Relaxed structures: I4/mcm V5Si3(110) on Fm-3m Au(110)

3 cells of V5Si3(110) on 8 of Au(110), with [1-1-1] along [1-1-1]; the film is strained by +1.7% and +1.2% in the plane and −0.6% along its normal. The learned potential PET-MAD placed the film on the substrate, for up to three pairs of terminations. DFT then relaxed up to 6 Å on each side of the interface, with the rest of the substrate held and the rest of the film rigid, and the same atoms of each slab alone.

The interface (64 Au, 36 Si and 60 V atoms), relaxed in r2SCAN+rVV10:
160
Lattice="5.8147 4.1116 0 -5.8147 12.3348 0 0 0 38.4" pbc="T T F"
Au 1.46 2.052 7.263
Au -1.447 6.164 7.263
Au 1.46 6.164 7.263
Au 4.367 6.164 7.263
Au -4.355 10.276 7.263
Au -1.447 10.276 7.263
Au 1.46 10.276 7.263
Au -1.448 14.387 7.263
Au 0.005 4.108 8.522
Au 2.912 4.108 8.522
Au -2.903 8.22 8.522
Au 0.005 8.22 8.522
Au 2.912 8.22 8.522
Au -5.81 12.331 8.522
Au -2.903 12.331 8.522
Au 0.004 12.331 8.522
Au 1.458 2.055 10.106
Au -1.45 6.166 10.106
Au 1.458 6.166 10.106
Au 4.365 6.166 10.106
Au -4.357 10.278 10.106
Au -1.45 10.278 10.106
Au 1.458 10.278 10.106
Au -1.45 14.389 10.106
Au 0.001 0.001 11.52
Au 0.001 4.112 11.52
Au 2.909 4.112 11.52
Au -2.906 8.224 11.52
Au 0.001 8.224 11.52
Au 2.909 8.224 11.52
Au -2.906 12.336 11.52
Au 0.002 12.336 11.52
Au 1.436 6.219 12.931
Au 4.384 6.17 12.923
Au -1.475 10.277 12.9
Au 1.528 2.075 12.955
Au -1.468 6.211 13.011
Au 1.386 10.198 13.024
Au -1.396 14.372 13.049
Au -4.374 10.27 13.091
Au 0.046 4.194 14.297
Au -0.006 0.113 14.396
Au 3.001 4.115 14.37
Au -3.069 8.069 14.386
Au 3.04 8.199 14.367
Au -0.105 12.285 14.544
Au -2.972 12.41 14.505
Au -0.089 8.181 14.586
Au -1.778 10.163 15.595
Au 1.535 6.242 15.732
Au 4.479 6.266 15.83
Au 1.545 2.196 15.851
Au 1.778 9.953 15.951
Au 0.721 14.561 16.028
Au -1.468 6.58 16.637
Au -1.759 13.673 16.786
Au 0.075 4.302 17.017
Au -3.375 8.573 17.126
Au 3.312 4.116 17.157
Au -0.162 11.347 17.334
Au 0.228 0.561 17.653
Au 0.219 8.541 17.729
Au 2.894 7.31 17.837
Au -3.158 11.343 17.803
V 2.389 9.735 19.009
V 0.141 14.649 18.994
Si 3.175 2.572 19.062
V 0.39 2.806 19.096
V 1.839 5.049 19.113
Si -0.76 5.359 19.066
V -1.896 7.705 19.115
Si 1.233 12.191 19.191
V -1.38 12.646 19.212
V 4.565 4.5 19.998
V 0.764 7.174 19.974
V -0.064 10.234 20.017
V -3.984 12.997 19.951
V -3.206 9.922 20.115
V 3.856 7.518 20.226
Si 0.01 2.085 21.342
V 2.219 3.239 21.311
V 0.279 4.593 21.296
Si 2.536 5.709 21.332
V -1.656 5.992 21.332
Si -1.318 8.493 21.322
Si 1.914 8.994 21.296
Si -5.212 11.257 21.285
V 2.248 11.47 21.331
Si -1.93 11.709 21.349
V -1.632 14.237 21.293
V 0.301 12.886 21.365
V 4.536 4.473 22.601
V 0.693 7.217 22.607
V 3.786 7.513 22.632
V -3.201 9.954 22.615
V -0.075 10.25 22.607
V -3.951 12.984 22.605
Si 3.208 2.558 23.489
Si -0.658 5.306 23.494
Si 1.277 12.15 23.509
V 0.502 2.814 23.635
V 2.045 5.045 23.634
V -1.819 7.786 23.628
V 2.428 9.675 23.622
V -1.452 12.42 23.637
V 0.105 14.651 23.613
Si 0.298 0.51 24.588
Si 4.174 5.992 24.584
Si 2.236 7.363 24.588
Si 0.297 8.733 24.584
Si -1.64 10.104 24.588
Si -3.579 11.474 24.584
V 3.988 3.67 25.562
V -1.452 4.199 25.562
V 0.111 6.411 25.562
V -3.765 9.152 25.562
V 0.487 11.052 25.562
V -3.39 13.793 25.562
Si 1.269 3.933 25.691
Si -2.607 6.674 25.691
Si -0.669 13.527 25.691
V -0.086 2.024 26.545
V 2.62 5.846 26.543
V -1.256 8.587 26.543
V 1.852 8.877 26.545
V -5.133 11.328 26.543
V -2.024 11.618 26.545
V 2.24 3.246 27.889
Si 4.491 4.379 27.853
V 0.295 4.621 27.887
V -1.636 5.987 27.889
Si 0.614 7.12 27.853
Si 3.859 7.601 27.852
Si -3.262 9.861 27.853
Si -0.018 10.342 27.852
V 2.233 11.474 27.887
V 0.302 12.84 27.889
Si -3.894 13.083 27.852
V -1.643 14.215 27.887
V -0.084 2.024 29.139
V 2.619 5.847 29.143
V -1.257 8.588 29.143
V 1.854 8.877 29.139
V -5.134 11.329 29.143
V -2.022 11.618 29.139
V 3.987 3.667 30.12
Si 1.265 3.936 30.138
V -1.45 4.201 30.122
V 0.111 6.408 30.12
Si -2.611 6.677 30.138
V -3.766 9.149 30.12
V 0.488 11.054 30.122
Si -0.673 13.53 30.138
V -3.389 13.795 30.122
Si 0.297 0.511 31.109
Si 4.172 5.989 31.11
Si 2.235 7.364 31.109
Si 0.296 8.73 31.11
Si -1.641 10.105 31.109
Si -3.581 11.471 31.11

The strained slab of I4/mcm V5Si3(110) alone (36 Si and 60 V atoms), relaxed in r2SCAN+rVV10:
96
Lattice="5.8147 4.1116 0 -5.8147 12.3348 0 0 0 25.6" pbc="T T F"
Si 3.197 2.554 6.761
Si -0.685 5.301 6.762
Si 1.259 12.148 6.762
V 0.606 3.004 6.865
V 1.907 4.849 6.865
V -1.962 7.598 6.866
V 2.536 9.847 6.865
V -1.334 12.592 6.865
V -0.025 14.447 6.865
V 4.564 4.372 7.883
V 0.685 7.118 7.88
V 3.763 7.594 7.883
V -3.187 9.855 7.881
V -0.112 10.33 7.88
V -3.986 13.072 7.881
Si -0.049 2.165 9.033
Si 2.562 5.688 9.033
Si -1.312 8.43 9.037
Si 1.887 9.018 9.036
Si -5.188 11.17 9.035
Si -1.987 11.758 9.035
V 2.227 3.211 9.071
V 0.287 4.642 9.07
V -1.652 5.953 9.073
V 2.228 11.494 9.072
V 0.288 12.804 9.071
V -1.649 14.235 9.072
V 4.562 4.449 10.328
V 0.686 7.189 10.329
V 3.766 7.516 10.328
V -3.191 9.93 10.329
V -0.11 10.258 10.329
V -3.986 12.998 10.328
Si 3.195 2.556 11.248
Si -0.681 5.297 11.249
Si 1.257 12.15 11.249
V 0.482 2.811 11.371
V 2.031 5.042 11.371
V -1.845 7.783 11.372
V 2.42 9.664 11.372
V -1.456 12.405 11.371
V 0.093 14.636 11.371
Si 0.288 0.501 12.327
Si 4.164 5.982 12.323
Si 2.226 7.354 12.327
Si 0.288 8.723 12.323
Si -1.65 10.095 12.327
Si -3.589 11.464 12.323
V 3.978 3.661 13.302
V -1.461 4.19 13.302
V 0.102 6.402 13.302
V -3.775 9.143 13.302
V 0.477 11.043 13.302
V -3.4 13.784 13.302
Si 1.259 3.924 13.431
Si -2.617 6.665 13.431
Si -0.679 13.518 13.431
V -0.096 2.015 14.285
V 2.61 5.837 14.283
V -1.266 8.578 14.283
V 1.842 8.867 14.285
V -5.143 11.319 14.283
V -2.034 11.608 14.285
V 2.23 3.237 15.628
Si 4.481 4.369 15.592
V 0.285 4.612 15.627
V -1.646 5.978 15.628
Si 0.605 7.11 15.592
Si 3.849 7.591 15.592
Si -3.272 9.852 15.592
Si -0.028 10.333 15.592
V 2.223 11.465 15.627
V 0.292 12.831 15.628
Si -3.904 13.074 15.592
V -1.653 14.206 15.627
V -0.094 2.015 16.879
V 2.609 5.838 16.883
V -1.267 8.579 16.883
V 1.844 8.868 16.879
V -5.144 11.32 16.883
V -2.032 11.609 16.879
V 3.977 3.658 17.86
Si 1.255 3.927 17.878
V -1.46 4.192 17.861
V 0.101 6.399 17.86
Si -2.621 6.668 17.878
V -3.775 9.14 17.86
V 0.478 11.044 17.861
Si -0.683 13.52 17.878
V -3.398 13.785 17.861
Si 0.287 0.502 18.849
Si 2.225 7.354 18.849
Si -1.651 10.095 18.849
Si 4.162 5.98 18.85
Si 0.286 8.721 18.85
Si -3.591 11.462 18.85

The interface (64 Au, 36 Si and 60 V atoms), relaxed in r2SCAN+rVV10:
160
Lattice="5.8147 4.1116 0 -5.8147 12.3348 0 0 0 38.4" pbc="T T F"
Au 1.46 2.052 7.136
Au -1.447 6.164 7.136
Au 1.46 6.164 7.136
Au 4.367 6.164 7.136
Au -4.355 10.276 7.136
Au -1.447 10.276 7.136
Au 1.46 10.276 7.136
Au -1.448 14.387 7.136
Au 0.005 4.108 8.394
Au 2.912 4.108 8.394
Au -2.903 8.22 8.394
Au 0.005 8.22 8.394
Au 2.912 8.22 8.394
Au -5.81 12.331 8.394
Au -2.903 12.331 8.394
Au 0.004 12.331 8.394
Au 1.458 2.055 9.978
Au -1.45 6.166 9.978
Au 1.458 6.166 9.978
Au 4.365 6.166 9.978
Au -4.357 10.278 9.978
Au -1.45 10.278 9.978
Au 1.458 10.278 9.978
Au -1.45 14.389 9.978
Au 0.001 0.001 11.393
Au 0.001 4.112 11.393
Au 2.909 4.112 11.393
Au -2.906 8.224 11.393
Au 0.001 8.224 11.393
Au 2.909 8.224 11.393
Au -2.906 12.336 11.393
Au 0.002 12.336 11.393
Au 4.367 6.146 12.769
Au -4.353 10.277 12.796
Au 1.462 10.305 12.768
Au -1.46 14.412 12.808
Au 1.42 2.067 12.909
Au 1.415 6.149 12.897
Au -1.402 6.162 12.91
Au -1.425 10.304 12.892
Au 2.867 8.184 14.17
Au 2.788 4.126 14.301
Au -2.739 8.211 14.254
Au -2.902 12.352 14.302
Au -0.01 12.353 14.344
Au -0.011 4.209 14.435
Au 0.054 8.186 14.365
Au -5.778 12.319 14.371
Au 4.221 6.158 15.494
Au 1.613 10.335 15.503
Au -4.108 10.248 15.563
Au -1.61 14.376 15.606
Au 1.342 2.131 15.943
Au -1.274 10.236 15.945
Au -1.845 5.023 16.479
Au 0.921 5.17 17.04
Au -0.521 7.445 16.977
Au 3.363 4.081 17.201
Au -3.13 8.246 17.204
Au -0.041 12.933 17.29
Au 0.258 15.849 17.291
Au -2.794 12.324 17.756
Au -0.835 2.765 17.975
Au 1.059 9.516 18.006
Si 1.173 1.498 18.334
Si -0.918 10.84 18.335
Si 2.976 8.178 18.476
Si 2.071 4.788 19.324
V -0.655 5.136 19.327
Si -1.839 7.536 19.333
V 3.285 2.37 19.385
V 4.747 4.529 19.423
V 0.839 7.169 19.379
V -3.041 9.957 19.379
V 1.305 11.905 19.422
Si 0.121 14.386 19.402
V 0.694 2.906 20.348
V -0.472 9.427 20.344
V -4.305 12.175 20.254
V -1.276 12.493 20.262
V 3.442 6.654 20.361
V 2.6 9.785 20.371
Si -0.511 1.111 21.642
V 3.027 4.108 21.598
Si -1.174 4.374 21.602
V 1.085 5.465 21.587
V -0.859 6.857 21.596
Si 1.403 7.953 21.619
V -2.8 8.221 21.602
Si -2.472 10.725 21.605
Si 0.735 11.22 21.64
V 1.093 13.706 21.6
Si -3.116 13.939 21.606
V -0.865 15.069 21.595
V 0.7 2.899 22.912
V 3.406 6.708 22.913
V -0.472 9.431 22.916
V 2.64 9.732 22.915
V -4.343 12.184 22.908
V -1.242 12.483 22.909
Si 2.056 4.797 23.782
Si -1.829 7.534 23.785
Si 0.113 14.39 23.781
V 3.216 2.311 23.907
V 4.771 4.531 23.923
V -0.664 5.054 23.913
V 0.891 7.274 23.919
V -2.987 10.02 23.908
V 1.273 11.912 23.921
Si 1.083 1.368 24.874
Si -0.855 2.74 24.878
Si 3.021 8.221 24.874
Si 1.084 9.592 24.878
Si -0.855 10.962 24.874
Si -2.793 12.333 24.878
V 1.273 3.688 25.853
V 2.835 5.9 25.852
V -2.604 6.429 25.853
V -1.041 8.641 25.852
V -4.918 11.382 25.852
V -0.666 13.281 25.853
Si 3.991 3.423 25.99
Si 0.115 6.164 25.99
Si -3.761 8.905 25.99
V -0.457 1.224 26.845
V -1.251 4.252 26.846
V 1.481 8.077 26.845
V -2.395 10.818 26.845
V 0.687 11.105 26.846
V -3.189 13.846 26.846
Si 0.738 3.013 28.142
Si 3.368 6.572 28.142
Si -0.508 9.313 28.142
Si 2.677 9.866 28.142
Si -4.385 12.054 28.142
Si -1.2 12.607 28.142
V 3.011 4.097 28.19
V 1.097 5.485 28.186
V -0.866 6.838 28.19
V -2.78 8.226 28.186
V 1.073 13.69 28.19
V -0.841 15.079 28.186
V -0.405 1.181 29.404
V -1.305 4.293 29.405
V 1.534 8.034 29.404
V -2.343 10.775 29.404
V 0.633 11.146 29.405
V -3.243 13.887 29.405
Si 3.996 3.42 30.425
V 1.271 3.698 30.394
V 2.852 5.887 30.398
Si 0.119 6.161 30.425
V -2.605 6.439 30.394
V -1.024 8.628 30.398
Si -3.757 8.902 30.425
V -4.9 11.37 30.398
V -0.667 13.292 30.394
Si -0.843 2.736 31.258
Si 1.095 9.589 31.258
Si -2.782 12.33 31.258

The strained slab of I4/mcm V5Si3(110) alone (36 Si and 60 V atoms), relaxed in r2SCAN+rVV10:
96
Lattice="5.8147 4.1116 0 -5.8147 12.3348 0 0 0 25.92" pbc="T T F"
Si 1.088 1.37 6.608
Si 3.027 8.223 6.608
Si -0.85 10.964 6.608
V 3.23 2.321 7.445
V 4.764 4.529 7.444
Si 2.058 4.795 7.418
V -0.646 5.061 7.444
V 0.887 7.27 7.444
Si -1.818 7.537 7.418
V -2.99 10.011 7.444
V 1.292 11.914 7.444
Si 0.12 14.389 7.418
V 0.613 2.952 8.426
V 3.502 6.641 8.426
V -0.375 9.382 8.426
V 2.551 9.804 8.426
V -4.252 12.123 8.426
V -1.325 12.545 8.426
Si -0.49 1.08 9.691
V 3.049 4.126 9.685
Si -1.21 4.401 9.691
V 1.066 5.466 9.684
V -0.828 6.867 9.685
Si 1.448 7.932 9.691
V -2.811 8.207 9.684
Si -2.429 10.673 9.691
Si 0.728 11.254 9.691
V 1.111 13.72 9.685
Si -3.148 13.995 9.691
V -0.872 15.06 9.684
V 0.696 2.895 10.987
V 3.418 6.697 10.987
V -0.459 9.438 10.987
V 2.635 9.748 10.987
V -4.335 12.179 10.987
V -1.242 12.489 10.987
Si 2.057 4.797 11.866
Si -1.82 7.538 11.866
Si 0.118 14.391 11.866
V 3.216 2.318 11.993
V 4.774 4.534 11.994
V -0.66 5.059 11.993
V 0.897 7.275 11.994
V -2.979 10.016 11.994
V 1.278 11.912 11.993
Si 1.087 1.37 12.95
Si 3.026 8.223 12.95
Si -0.851 10.964 12.95
Si -0.851 2.742 12.954
Si 1.088 9.594 12.954
Si -2.789 12.335 12.954
V 1.277 3.69 13.928
V 2.839 5.902 13.928
V -2.6 6.431 13.928
V -1.037 8.643 13.928
V -4.913 11.384 13.928
V -0.662 13.283 13.928
Si 3.995 3.425 14.065
Si 0.119 6.166 14.065
Si -3.757 8.907 14.065
V -0.453 1.226 14.92
V -1.247 4.254 14.921
V 1.485 8.079 14.92
V -2.391 10.82 14.92
V 0.691 11.107 14.921
V -3.185 13.848 14.921
Si 0.742 3.015 16.217
Si 3.372 6.574 16.217
Si -0.504 9.315 16.217
Si 2.681 9.868 16.217
Si -4.381 12.056 16.217
Si -1.196 12.609 16.217
V 3.015 4.099 16.266
V 1.101 5.487 16.261
V -0.862 6.84 16.266
V -2.776 8.228 16.261
V 1.077 13.692 16.266
V -0.837 15.081 16.261
V -0.4 1.183 17.479
V -1.301 4.295 17.481
V 1.538 8.036 17.479
V -2.339 10.777 17.479
V 0.637 11.148 17.481
V -3.239 13.889 17.481
Si 4 3.422 18.501
V 1.275 3.7 18.47
V 2.857 5.889 18.473
Si 0.123 6.163 18.501
V -2.601 6.441 18.47
V -1.02 8.63 18.473
Si -3.753 8.904 18.501
V -4.896 11.372 18.473
V -0.663 13.294 18.47
Si -0.839 2.738 19.334
Si 1.099 9.591 19.334
Si -2.778 12.332 19.334

The interface (64 Au, 36 Si and 60 V atoms), relaxed in r2SCAN+rVV10:
160
Lattice="5.8147 4.1116 0 -5.8147 12.3348 0 0 0 38.4" pbc="T T F"
Au 1.46 2.052 7.315
Au -1.447 6.164 7.315
Au 1.46 6.164 7.315
Au 4.367 6.164 7.315
Au -4.355 10.276 7.315
Au -1.447 10.276 7.315
Au 1.46 10.276 7.315
Au -1.448 14.387 7.315
Au 0.005 4.108 8.574
Au 2.912 4.108 8.574
Au -2.903 8.22 8.574
Au 0.005 8.22 8.574
Au 2.912 8.22 8.574
Au -5.81 12.331 8.574
Au -2.903 12.331 8.574
Au 0.004 12.331 8.574
Au 1.458 2.055 10.158
Au -1.45 6.166 10.158
Au 1.458 6.166 10.158
Au 4.365 6.166 10.158
Au -4.357 10.278 10.158
Au -1.45 10.278 10.158
Au 1.458 10.278 10.158
Au -1.45 14.389 10.158
Au 0.001 0.001 11.572
Au 0.001 4.112 11.572
Au 2.909 4.112 11.572
Au -2.906 8.224 11.572
Au 0.001 8.224 11.572
Au 2.909 8.224 11.572
Au -2.906 12.336 11.572
Au 0.002 12.336 11.572
Au 1.514 2.035 13.001
Au 1.433 6.166 12.961
Au 4.37 6.177 12.989
Au -1.477 10.317 13.043
Au -1.495 6.199 13.104
Au -4.304 10.226 13.115
Au 1.46 10.399 13.054
Au -1.404 14.359 13.051
Au -0.033 8.287 14.339
Au -0.022 4.058 14.386
Au 2.992 4.182 14.412
Au 2.816 8.301 14.435
Au -5.724 12.312 14.395
Au -2.856 12.312 14.57
Au 0.073 12.421 14.607
Au -2.869 8.195 14.759
Au 1.169 6.08 15.726
Au 1.686 2.134 15.817
Au 4.28 6.404 15.848
Au 1.42 10.259 16.003
Au -1.463 10.355 15.96
Au -1.337 14.481 16.021
Au -4.231 10.255 16.419
Au -1.358 5.253 16.652
Au -0.704 7.863 16.93
Au 0.014 0.375 17.088
Au 2.823 4.361 17.224
Au 2.309 7.978 17.347
Au -0.272 12.308 17.539
Au 0.283 3.32 17.875
Au -2.973 12.713 17.894
Au -3.41 7.761 18.017
Si -3.315 10.271 18.799
Si 2.495 6.131 19.003
Si 0.549 7.507 19.036
Si -1.294 9.022 18.954
Si 4.392 4.705 19.091
Si -5.346 11.469 19.06
V 0.779 1.573 19.924
V 2.208 3.758 19.948
V -1.633 6.531 19.914
V -1.207 11.247 19.925
Si -0.496 4.146 19.983
V 2.716 8.507 19.984
Si 1.468 10.846 20.021
V 0.382 13.343 19.971
Si -2.343 13.757 20.008
V 0.927 5.978 20.9
V 4.028 6.289 20.928
V -2.951 8.714 20.873
V 0.137 9.009 20.927
V -3.688 11.753 20.885
V -1.004 15.571 20.981
Si 0.231 0.899 22.221
V 2.467 2.013 22.222
V 0.529 3.393 22.19
Si 2.778 4.517 22.22
V -1.414 4.756 22.227
Si -1.084 7.247 22.209
Si 2.15 7.74 22.23
V 2.488 10.247 22.222
Si -1.719 10.488 22.205
V 0.538 11.617 22.204
V -1.389 12.985 22.196
Si 0.884 14.107 22.223
V 0.921 5.981 23.54
V 4.03 6.274 23.532
V -2.938 8.72 23.522
V 0.146 9.021 23.532
V -3.725 11.767 23.523
V -1.012 15.575 23.535
Si -0.428 4.073 24.388
Si 1.51 10.926 24.388
Si -2.367 13.667 24.388
V 0.729 1.597 24.516
V 2.292 3.807 24.516
V -1.584 6.548 24.516
V 2.667 8.45 24.516
V -1.209 11.191 24.516
V 0.354 13.401 24.516
Si 4.418 4.759 25.49
Si 2.48 6.13 25.494
Si 0.541 7.5 25.49
Si -1.397 8.871 25.494
Si -3.335 10.241 25.49
Si -5.273 11.612 25.494
V -1.205 2.972 26.449
V 0.352 5.175 26.448
V -3.525 7.916 26.448
V 0.733 9.824 26.449
V -3.143 12.566 26.449
V -1.586 14.769 26.448
Si 1.511 2.702 26.588
Si -2.366 5.443 26.588
Si -0.427 12.296 26.588
V 0.154 0.783 27.465
V 2.868 4.621 27.464
V -1.008 7.362 27.464
V 2.092 7.636 27.465
V -1.784 10.377 27.465
V 0.93 14.214 27.464
V 2.483 2.014 28.773
V 0.543 3.389 28.775
V -1.393 4.755 28.773
Si 0.85 5.88 28.761
Si 4.111 6.375 28.762
Si -3.027 8.621 28.761
Si 0.235 9.116 28.762
V 2.481 10.241 28.775
V 0.545 11.608 28.773
Si -3.641 11.858 28.762
V -1.395 12.982 28.775
Si -1.089 15.474 28.761
V 0.195 0.836 29.954
V 2.822 4.567 29.953
V -1.054 7.308 29.953
V 2.134 7.689 29.954
V -1.743 10.43 29.954
V 0.884 14.161 29.953
V -1.116 3.091 30.933
V 0.27 5.055 30.933
V -3.606 7.796 30.933
V 0.822 9.943 30.933
V -3.054 12.684 30.933
V -1.668 14.648 30.933
Si 1.514 2.699 31.065
Si -2.362 5.44 31.065
Si -0.424 12.292 31.065

The strained slab of I4/mcm V5Si3(110) alone (36 Si and 60 V atoms), relaxed in r2SCAN+rVV10:
96
Lattice="5.8147 4.1116 0 -5.8147 12.3348 0 0 0 25.6" pbc="T T F"
Si 2.507 6.132 6.74
Si -1.37 8.873 6.74
Si -5.246 11.614 6.74
Si 4.445 4.761 6.761
Si 0.569 7.502 6.761
Si -3.308 10.243 6.761
Si -0.4 4.076 7.725
Si 1.538 10.929 7.725
Si -2.338 13.67 7.725
V 0.776 1.616 7.759
V 2.299 3.795 7.759
V -1.577 6.536 7.759
V 2.715 8.468 7.759
V -1.162 11.209 7.759
V 0.361 13.389 7.759
V 0.943 5.947 8.691
V 4.07 6.316 8.691
V -2.933 8.688 8.691
V 0.194 9.057 8.691
V -3.683 11.798 8.691
V -0.995 15.541 8.691
Si 0.236 0.884 10.004
V 2.492 2.023 9.994
V 0.584 3.388 9.995
Si 2.84 4.527 10.004
V -1.385 4.764 9.995
Si -1.037 7.268 10.004
Si 2.174 7.737 10.004
V 2.522 10.241 9.995
Si -1.702 10.478 10.004
V 0.553 11.617 9.994
V -1.354 12.982 9.995
Si 0.901 14.121 10.004
V 0.954 5.975 11.321
V 4.059 6.288 11.321
V -2.922 8.716 11.321
V 0.183 9.03 11.321
V -3.693 11.771 11.32
V -0.984 15.569 11.321
Si -0.401 4.076 12.172
Si 1.537 10.929 12.172
Si -2.339 13.67 12.172
V 0.756 1.6 12.301
V 2.32 3.81 12.301
V -1.557 6.551 12.301
V 2.694 8.453 12.301
V -1.182 11.194 12.301
V 0.381 13.404 12.301
Si 4.445 4.762 13.275
Si 2.507 6.133 13.279
Si 0.569 7.503 13.275
Si -1.369 8.874 13.279
Si -3.308 10.244 13.275
Si -5.246 11.615 13.279
V -1.178 2.975 14.234
V 0.379 5.178 14.233
V -3.497 7.919 14.233
V 0.76 9.827 14.234
V -3.116 12.568 14.234
V -1.559 14.772 14.233
Si 1.538 2.705 14.373
Si -2.338 5.446 14.373
Si -0.4 12.299 14.373
V 0.181 0.786 15.249
V 2.895 4.624 15.249
V -0.981 7.365 15.249
V 2.119 7.639 15.249
V -1.757 10.38 15.249
V 0.957 14.217 15.249
Si 0.877 5.883 16.545
Si 4.139 6.378 16.546
Si -3 8.624 16.545
Si 0.262 9.119 16.546
Si -3.614 11.86 16.546
Si -1.061 15.477 16.545
V 2.511 2.017 16.558
V 0.57 3.391 16.559
V -1.366 4.758 16.558
V 2.508 10.244 16.559
V 0.573 11.611 16.558
V -1.368 12.985 16.559
V 0.223 0.839 17.738
V 2.85 4.57 17.738
V -1.027 7.311 17.738
V 2.161 7.692 17.738
V -1.716 10.433 17.738
V 0.911 14.164 17.738
V -1.089 3.094 18.718
V 0.297 5.057 18.718
V -3.579 7.798 18.718
V 0.849 9.946 18.718
V -3.027 12.687 18.718
V -1.641 14.651 18.718
Si 1.541 2.702 18.85
Si -2.335 5.443 18.85
Si -0.397 12.295 18.85
